Relaxed structures: Fm-3m Li2O(111) on Pnma NdBO3(011)

6 cells of Li2O(111) on 1 of NdBO3(011), with [1-21] along [100]; the film is strained by +1.9% and −1.7% in the plane and +0.1% along its normal. The learned potential PET-MAD placed the film on the substrate, for up to three pairs of terminations. DFT then relaxed up to 6 Å on each side of the interface, with the rest of the substrate held and the rest of the film rigid, and the same atoms of each slab alone.

The slab of Pnma NdBO3(011) alone (20 B, 20 Nd and 60 O atoms), relaxed in r2SCAN+rVV10:
100
Lattice="5.6952 0 0 0 9.5193 0 0 0 33.6" pbc="T T F"
O 0.694 4.676 6.735
O 2.148 9.434 6.735
Nd 1.452 2.323 6.866
Nd 1.401 7.08 6.867
O 5.188 1.205 7.441
O 3.358 5.965 7.441
O 3.361 3.519 7.477
O 5.182 8.278 7.476
B 0.542 4.682 8.089
B 3.351 4.753 8.065
B 2.301 9.441 8.089
B 5.192 9.512 8.063
O 2.304 1.113 8.785
O 0.593 3.514 8.824
O 0.544 5.872 8.786
O 2.254 8.274 8.824
O 5.141 0.011 9.466
O 3.403 4.771 9.467
Nd 4.255 2.391 9.592
Nd 4.289 7.153 9.591
Nd 1.364 0.102 11.03
Nd 1.485 4.861 11.032
O 2.33 2.445 11.2
O 0.518 7.204 11.201
O 5.119 3.803 11.748
O 3.424 8.563 11.748
O 5.191 1.429 11.835
O 3.352 6.188 11.835
B 5.215 2.646 12.47
B 3.328 7.406 12.47
B 2.367 2.475 12.577
B 0.48 7.234 12.577
O 2.343 3.693 13.212
O 0.504 8.452 13.212
O 2.271 1.318 13.299
O 0.577 6.078 13.299
O 5.191 2.682 13.843
O 3.352 7.441 13.843
Nd 4.316 0.266 13.956
Nd 4.227 5.025 13.956
Nd 1.379 2.764 15.367
Nd 1.469 7.524 15.367
O 0.504 0.348 15.479
O 2.343 5.108 15.479
O 3.424 1.712 16.023
O 5.119 6.471 16.023
O 5.191 4.097 16.11
O 3.352 8.856 16.11
B 3.328 0.555 16.745
B 5.215 5.314 16.745
B 0.48 0.383 16.852
B 2.367 5.143 16.852
O 0.504 1.601 17.487
O 2.343 6.361 17.487
O 2.271 3.986 17.574
O 0.577 8.746 17.574
O 3.352 0.59 18.118
O 5.191 5.35 18.118
Nd 4.316 2.934 18.231
Nd 4.227 7.693 18.231
Nd 1.469 0.673 19.642
Nd 1.379 5.432 19.642
O 0.504 3.016 19.755
O 2.343 7.776 19.755
O 3.424 4.38 20.299
O 5.119 9.139 20.299
O 3.352 2.005 20.386
O 5.191 6.765 20.386
B 3.328 3.223 21.021
B 5.215 7.983 21.021
B 0.48 3.051 21.128
B 2.367 7.811 21.128
O 0.504 4.269 21.763
O 2.343 9.029 21.763
O 0.56 1.899 21.853
O 2.288 6.659 21.853
O 3.364 3.258 22.393
O 5.179 8.017 22.393
Nd 4.203 0.84 22.505
Nd 4.34 5.6 22.505
Nd 1.446 3.311 23.933
Nd 1.401 8.071 23.933
O 2.321 0.928 24.027
O 0.527 5.687 24.027
O 5.109 2.212 24.641
O 3.434 6.971 24.641
O 3.355 4.62 24.682
O 5.188 9.38 24.681
B 2.342 0.955 25.425
B 5.155 1.048 25.387
B 0.506 5.714 25.425
B 3.388 5.808 25.387
O 2.323 2.196 26.001
O 0.519 4.501 26.049
O 0.525 6.956 26
O 2.329 9.261 26.049
Nd 4.237 3.404 26.518
Nd 4.306 8.164 26.517
O 4.968 1.053 26.735
O 3.576 5.812 26.734

The strained slab of Fm-3m Li2O(111) alone (84 Li and 42 O atoms), relaxed in r2SCAN+rVV10:
126
Lattice="5.6952 0 0 0 9.5193 0 0 0 30.24" pbc="T T F"
Li 1.221 1.325 6.594
Li 4.069 2.912 6.594
Li 1.221 4.498 6.594
Li 4.069 6.085 6.594
Li 1.221 7.671 6.594
Li 4.069 9.258 6.594
O 3.132 1.325 7.218
O 0.284 2.912 7.218
O 3.132 4.498 7.218
O 0.284 6.085 7.218
O 3.132 7.671 7.218
O 0.284 9.258 7.218
Li 5.034 1.325 7.883
Li 2.186 2.912 7.883
Li 5.034 4.498 7.883
Li 2.186 6.085 7.883
Li 5.034 7.671 7.883
Li 2.186 9.258 7.883
Li 3.146 1.326 9.198
Li 0.299 2.913 9.198
Li 3.146 4.499 9.198
Li 0.299 6.085 9.198
Li 3.146 7.672 9.198
Li 0.299 9.259 9.198
O 5.048 1.326 9.855
O 2.201 2.913 9.855
O 5.048 4.499 9.855
O 2.201 6.086 9.855
O 5.048 7.672 9.855
O 2.201 9.259 9.855
Li 1.254 1.326 10.512
Li 4.102 2.913 10.512
Li 1.254 4.499 10.512
Li 4.102 6.086 10.512
Li 1.254 7.672 10.512
Li 4.102 9.259 10.512
Li 5.063 1.327 11.821
Li 2.216 2.914 11.821
Li 5.063 4.5 11.821
Li 2.216 6.087 11.821
Li 5.063 7.673 11.821
Li 2.216 9.26 11.821
O 1.267 1.327 12.48
O 4.114 2.914 12.48
O 1.267 4.5 12.48
O 4.114 6.087 12.48
O 1.267 7.673 12.48
O 4.114 9.26 12.48
Li 3.165 1.327 13.14
Li 0.317 2.914 13.14
Li 3.165 4.5 13.14
Li 0.317 6.087 13.14
Li 3.165 7.673 13.14
Li 0.317 9.26 13.14
Li 1.267 1.327 14.46
Li 4.114 2.914 14.46
Li 1.267 4.5 14.46
Li 4.114 6.087 14.46
Li 1.267 7.673 14.46
Li 4.114 9.26 14.46
O 3.165 1.327 15.119
O 0.317 2.914 15.119
O 3.165 4.5 15.119
O 0.317 6.087 15.119
O 3.165 7.673 15.119
O 0.317 9.26 15.119
Li 5.063 1.327 15.779
Li 2.216 2.914 15.779
Li 5.063 4.5 15.779
Li 2.216 6.087 15.779
Li 5.063 7.673 15.779
Li 2.216 9.26 15.779
Li 3.165 1.327 17.099
Li 0.317 2.914 17.099
Li 3.165 4.5 17.099
Li 0.317 6.087 17.099
Li 3.165 7.673 17.099
Li 0.317 9.26 17.099
O 5.063 1.327 17.759
O 2.216 2.914 17.759
O 5.063 4.5 17.759
O 2.216 6.087 17.759
O 5.063 7.673 17.759
O 2.216 9.26 17.759
Li 1.267 1.327 18.418
Li 4.114 2.914 18.418
Li 1.267 4.5 18.418
Li 4.114 6.087 18.418
Li 1.267 7.673 18.418
Li 4.114 9.26 18.418
Li 5.077 1.326 19.722
Li 2.229 2.913 19.722
Li 5.077 4.499 19.722
Li 2.229 6.086 19.722
Li 5.077 7.673 19.722
Li 2.229 9.259 19.722
O 1.285 1.326 20.369
O 4.133 2.913 20.369
O 1.285 4.5 20.369
O 4.133 6.086 20.369
O 1.285 7.673 20.369
O 4.133 9.259 20.369
Li 3.183 1.325 21.026
Li 0.335 2.912 21.026
Li 3.183 4.499 21.026
Li 0.335 6.085 21.026
Li 3.183 7.672 21.026
Li 0.335 9.258 21.026
Li 1.3 1.329 22.337
Li 4.147 2.915 22.337
Li 1.3 4.502 22.337
Li 4.147 6.088 22.337
Li 1.3 7.675 22.337
Li 4.147 9.262 22.337
O 3.2 1.328 22.995
O 0.353 2.914 22.995
O 3.2 4.501 22.995
O 0.353 6.087 22.995
O 3.2 7.674 22.995
O 0.353 9.261 22.995
Li 5.109 1.327 23.621
Li 2.261 2.913 23.621
Li 5.109 4.5 23.621
Li 2.261 6.086 23.621
Li 5.109 7.673 23.621
Li 2.261 9.259 23.621
